Relaxed point defects in MgIn2SnAs4 (I-42m)

Each is one defect in a periodic cell, named by the atoms that it adds and removes. Nearby atoms may have rearranged, and its site needn't be the most stable one. Unless it was free, the lattice is the bulk crystal's, which may come from another functional.

Co in place of one Sn atom (As24CoIn12Mg6Sn5, charge +1), relaxed in HSE06:
48
Lattice="3.0373 -9.112 -6.0099 3.0373 9.112 -6.0099 9.112 -3.0373 6.0099" pbc="T T T"
In 6.094 2.999 -8.957
In 6.073 -2.998 -8.949
In 9.08 0.005 -8.93
As 4.562 -4.564 -7.462
As 7.428 -1.359 -7.301
As 4.762 1.344 -7.316
Sn 6.077 -6.089 -5.996
Mg 3.113 -2.994 -5.974
Mg 9.118 -3.014 -6.01
Co 6.064 -0.023 -6.05
Mg 9.027 2.988 -6.026
As 4.789 -1.288 -4.701
As 7.34 1.282 -4.732
As 4.557 -7.619 -4.504
As 7.608 -4.555 -4.542
As 13.685 -4.553 -4.543
As 10.682 -1.53 -4.508
As 4.531 4.578 -4.541
In 6.108 -2.993 -3.055
In 3.065 0.02 -3.077
In 9.061 -0.023 -3.074
In 6.04 2.993 -3.065
In 9.12 -6.082 -2.992
In 9.104 6.065 -3.007
In 12.204 -3.062 -2.928
As 10.635 -10.641 -1.484
As 4.562 -4.5 -1.505
As 1.552 -1.504 -1.533
As 7.573 -1.497 -1.47
As 4.548 1.502 -1.491
As 10.595 1.498 -1.534
As 7.567 4.521 -1.517
As 7.606 -7.59 -1.433
As 10.635 -4.572 -1.444
Sn 9.157 -9.107 0.018
Sn 9.076 -3.064 -0.007
Sn 3.03 -3.014 -0.002
Mg 0.021 -0.001 -0.025
Mg 6.037 -0.004 0.023
Mg 12.159 -0.024 -0.031
Sn 9.102 3.025 0.01
As 10.612 -1.52 1.439
As 10.681 -7.593 1.519
As 7.547 -4.596 1.468
As 4.511 -1.508 1.534
As 7.586 1.505 1.486
In 9.109 -6.08 2.995
In 9.117 0 3.011

Co in place of one Sn atom (As24CoIn12Mg6Sn5, atomic moments summing to 1.4 μB), relaxed in HSE06:
48
Lattice="3.0373 -9.112 -6.0099 3.0373 9.112 -6.0099 9.112 -3.0373 6.0099" pbc="T T T"
In 6.098 -3.017 -8.979
In 9.063 -0.034 -8.938
In 6.067 2.983 -8.944
As 4.556 -4.571 -7.496
As 7.445 -1.432 -7.384
As 4.678 1.351 -7.393
Sn 6.073 -6.099 -6.021
Mg 3.056 -3.049 -5.988
Mg 9.074 -3.01 -6.006
Co 6.083 -0.009 -5.974
Sn 12.152 -0.011 -5.983
Mg 3.082 3.007 -6.039
Mg 9.075 3.018 -5.952
As 4.634 -1.454 -4.673
As 7.471 1.412 -4.639
As 4.56 -7.61 -4.506
As 7.583 -4.57 -4.536
As 13.671 -4.563 -4.525
As 10.626 -1.527 -4.51
As 4.563 4.559 -4.538
In 6.064 -2.987 -3.066
In 3.096 -0.014 -3.089
In 9.088 0.065 -3.063
In 6.127 3.022 -3.059
In 9.098 -6.095 -2.998
In 12.176 -3.037 -2.957
In 9.109 6.077 -2.999
As 10.634 -10.631 -1.47
As 10.621 -4.576 -1.471
As 4.568 -4.534 -1.485
As 1.551 -1.484 -1.508
As 7.592 -1.496 -1.51
As 4.565 1.522 -1.52
As 10.638 1.513 -1.486
As 7.574 4.564 -1.475
As 7.576 -7.6 -1.44
Sn 3.036 -3.018 -0.004
Sn 9.099 -3.03 -0.023
Mg 0.007 -0.003 0.002
Mg 6.055 0 -0.019
Sn 9.111 3.039 0.006
As 10.641 -1.518 1.446
As 10.648 -7.616 1.518
As 7.591 -4.55 1.474
As 4.539 -1.501 1.507
As 7.584 1.506 1.471
In 9.12 -6.063 3.013
In 9.116 -0.013 2.995

Co in place of one Sn atom (As24CoIn12Mg6Sn5, charge -1, atomic moments summing to 2.1 μB), relaxed in HSE06:
48
Lattice="3.0373 -9.112 -6.0099 3.0373 9.112 -6.0099 9.112 -3.0373 6.0099" pbc="T T T"
Mg 6.073 0.001 -12.005
In 6.116 -3.004 -8.989
In 9.074 -0.038 -8.984
In 6.049 3 -8.974
As 4.561 -4.538 -7.489
As 7.459 -1.385 -7.429
As 4.696 1.38 -7.429
Sn 6.083 -6.082 -6.03
Mg 3.074 -3.011 -5.952
Mg 9.049 -2.982 -6.027
Co 6.07 -0.009 -5.965
Sn 12.141 0.001 -5.999
Mg 3.096 2.969 -6.022
Mg 9.077 2.998 -5.954
Sn 6.072 6.055 -6.004
As 4.634 -1.443 -4.634
As 7.515 1.428 -4.639
As 4.565 -7.585 -4.529
As 13.656 -4.561 -4.524
As 7.576 -4.541 -4.536
As 10.615 -1.518 -4.524
As 4.562 4.535 -4.517
In 3.086 -0.073 -3.051
In 9.061 0.055 -3.051
In 6.141 2.979 -3.056
In 9.104 -6.066 -3.006
In 5.999 -2.998 -3.049
In 12.178 -3.002 -2.966
In 12.151 3.026 -2.979
In 9.109 6.063 -3
As 10.632 -10.627 -1.476
As 7.583 -7.591 -1.475
As 4.568 -4.566 -1.47
As 10.64 -4.563 -1.474
As 1.525 -1.511 -1.464
As 7.589 -1.525 -1.505
As 4.557 1.517 -1.511
As 10.638 1.48 -1.465
As 7.563 4.563 -1.471
Sn 9.105 -3.034 -0.015
Mg 6.068 -0.003 -0.028
Sn 9.116 3.039 -0.006
As 10.637 -7.597 1.49
As 7.6 -4.566 1.479
As 4.557 -1.517 1.482
As 10.643 -1.539 1.479
As 7.589 1.516 1.47
In 9.129 0.003 3.002

Co in place of one Sn atom (As24CoIn12Mg6Sn5, charge -2, atomic moments summing to 2.7 μB), relaxed in HSE06:
48
Lattice="3.0373 -9.112 -6.0099 3.0373 9.112 -6.0099 9.112 -3.0373 6.0099" pbc="T T T"
Mg 6.07 -0.004 -11.987
In 6.163 -2.998 -8.963
In 9.058 -0.076 -8.958
In 6.007 2.99 -8.952
As 4.569 -4.544 -7.484
As 7.515 -1.444 -7.379
As 4.638 1.439 -7.381
Mg 9.071 -3.011 -6.063
Mg 3.075 2.998 -6.062
Sn 6.073 -6.096 -6.009
Mg 3.073 -3.005 -5.964
Co 6.069 -0.006 -6.02
Sn 12.128 -0.001 -5.989
Mg 9.07 2.993 -5.963
Sn 6.075 6.051 -6.005
As 4.635 -1.443 -4.642
As 7.507 1.428 -4.647
As 4.555 -7.595 -4.498
As 13.668 -4.56 -4.487
As 7.581 -4.548 -4.532
As 10.609 -1.536 -4.527
As 4.551 4.535 -4.526
In 5.993 -2.997 -3.062
In 3.091 -0.078 -3.064
In 9.064 0.065 -3.078
In 6.145 2.981 -3.073
In 9.104 -6.065 -3.004
In 12.153 3.026 -2.99
In 9.106 6.065 -3.008
In 12.195 -2.957 -2.95
As 10.627 -10.628 -1.467
As 7.583 -7.6 -1.481
As 4.563 -4.569 -1.48
As 10.644 -4.551 -1.48
As 1.522 -1.509 -1.463
As 7.596 -1.523 -1.518
As 4.552 1.52 -1.511
As 10.621 1.502 -1.47
As 7.582 4.546 -1.472
Sn 9.108 -3.028 -0.017
Mg 6.076 -0.002 -0.038
Sn 9.13 3.051 0.008
As 10.642 -7.594 1.477
As 7.598 -4.565 1.472
As 4.56 -1.508 1.473
As 10.644 -1.529 1.479
As 7.592 1.515 1.475
In 9.131 -0.002 3.008

Co in place of one Sn atom (As24CoIn12Mg6Sn5, charge -3, atomic moments summing to 1.9 μB), relaxed in HSE06:
48
Lattice="3.0373 -9.112 -6.0099 3.0373 9.112 -6.0099 9.112 -3.0373 6.0099" pbc="T T T"
Mg 6.065 -0.006 -11.974
In 6.196 -2.981 -8.956
In 9.025 -0.119 -8.944
In 5.963 2.957 -8.932
As 4.571 -4.535 -7.492
As 7.445 -1.393 -7.337
As 4.682 1.368 -7.338
Mg 9.031 -2.981 -6.1
Mg 3.114 2.971 -6.095
Sn 6.063 -6.104 -6.017
Mg 3.067 -3.004 -5.96
Sn 12.112 0.001 -5.995
Mg 9.085 3.002 -5.969
Sn 6.079 6.035 -6.006
Co 6.118 0.045 -5.921
As 4.641 -1.437 -4.68
As 7.549 1.465 -4.62
As 4.553 -7.593 -4.49
As 13.666 -4.561 -4.471
As 7.575 -4.547 -4.549
As 10.591 -1.541 -4.542
As 4.554 4.522 -4.53
In 5.958 -2.998 -3.085
In 3.097 -0.112 -3.082
In 9.076 0.071 -3.074
In 6.162 2.991 -3.07
In 9.097 -6.06 -3.012
In 12.153 3.023 -2.988
In 9.101 6.064 -3.012
In 12.206 -2.922 -2.945
As 10.624 -10.628 -1.469
As 7.573 -7.609 -1.502
As 4.554 -4.586 -1.491
As 10.644 -4.546 -1.49
As 1.52 -1.513 -1.454
As 7.592 -1.533 -1.533
As 4.548 1.516 -1.526
As 10.634 1.498 -1.453
As 7.582 4.56 -1.455
Mg 6.077 -0.003 -0.053
Sn 9.117 -3.02 -0.021
Sn 9.14 3.059 0.013
As 10.633 -7.599 1.472
As 7.606 -4.558 1.469
As 4.56 -1.509 1.463
As 10.658 -1.522 1.473
As 7.591 1.514 1.468
In 9.137 -0.002 3.005
